Relaxed structures: Fm-3m ThO2(110) on F-43m ZnSe(110)

1 cell of ThO2(110) on 1 of ZnSe(110), with [1-10] along [1-10]; the film is strained by +1.0% and +1.0% in the plane and −0.9% along its normal. The learned potential PET-MAD placed the film on the substrate, for up to three pairs of terminations. DFT then relaxed up to 6 Å on each side of the interface, with the rest of the substrate held and the rest of the film rigid, and the same atoms of each slab alone.

The interface (20 O, 10 Se, 10 Th and 10 Zn atoms), relaxed in r2SCAN+rVV10:
50
Lattice="3.9914 0 0 0 5.6447 0 0 0 51.2" pbc="T T F"
Se 3.988 4.357 6.76
Zn 1.991 3.236 7.392
Zn 0.001 5.633 8.828
Se 1.995 1.408 8.93
Zn 1.997 2.833 10.928
Se 0.001 4.252 10.884
Zn 0 0 12.898
Se 1.996 1.411 12.898
Zn 1.996 2.822 14.894
Se 0 4.234 14.894
Zn 0 0 16.889
Se 1.996 1.411 16.889
Zn 1.996 2.822 18.885
Se 0 4.234 18.885
Se 1.997 1.381 20.838
Zn 0.002 5.616 20.919
Zn 1.999 2.828 22.772
Se 0.003 4.232 22.952
Se 2 1.41 24.736
Zn 0.005 0.113 24.961
O 0.005 4.925 26.747
Th 2.001 3.447 27.023
O 0.006 2.302 27.199
Th 0.006 0.684 28.823
O 2.001 4.871 28.832
O 2.001 2.039 28.916
O 0.006 2.073 30.834
Th 2.002 3.477 30.846
O 0.006 4.888 30.819
Th 0.006 0.656 32.784
O 2.003 2.063 32.786
O 2.001 4.894 32.782
O 0.005 2.072 34.741
Th 2.002 3.478 34.743
O 0.007 4.885 34.745
Th 0.006 0.656 36.702
O 2.003 2.063 36.704
O 2.001 4.894 36.7
O 0.005 2.072 38.659
Th 2.002 3.478 38.661
O 0.007 4.885 38.663
Th 0.008 0.655 40.588
O 2.001 2.057 40.612
O 2.001 4.894 40.611
O 0.007 2.049 42.568
O 0.009 4.898 42.569
Th 2.004 3.474 42.702
Th 0.012 0.65 44.343
O 2.001 1.968 44.45
O 2.002 4.974 44.453

The strained slab of Fm-3m ThO2(110) alone (20 O and 10 Th atoms), relaxed in r2SCAN+rVV10:
30
Lattice="3.9914 0 0 0 5.6447 0 0 0 30.72" pbc="T T F"
O 0.006 2.153 6.617
O 0.006 4.788 6.617
Th 2.003 3.471 6.72
Th 0.007 0.649 8.409
O 2.002 2.07 8.505
O 2.002 4.872 8.505
O 0.007 2.067 10.467
Th 2.002 3.472 10.499
O 0.006 4.877 10.465
Th 0.006 0.651 12.422
O 2.003 2.057 12.424
O 2.001 4.889 12.42
O 0.005 2.066 14.379
Th 2.002 3.473 14.381
O 0.008 4.88 14.383
Th 0.006 0.651 16.34
O 2.003 2.057 16.342
O 2.001 4.889 16.338
O 0.005 2.066 18.297
Th 2.002 3.473 18.299
O 0.008 4.88 18.301
Th 0.009 0.65 20.226
O 2.001 2.052 20.25
O 2.002 4.888 20.248
O 0.007 2.044 22.206
O 0.009 4.892 22.207
Th 2.004 3.469 22.34
Th 0.012 0.644 23.981
O 2.002 1.962 24.088
O 2.002 4.969 24.091
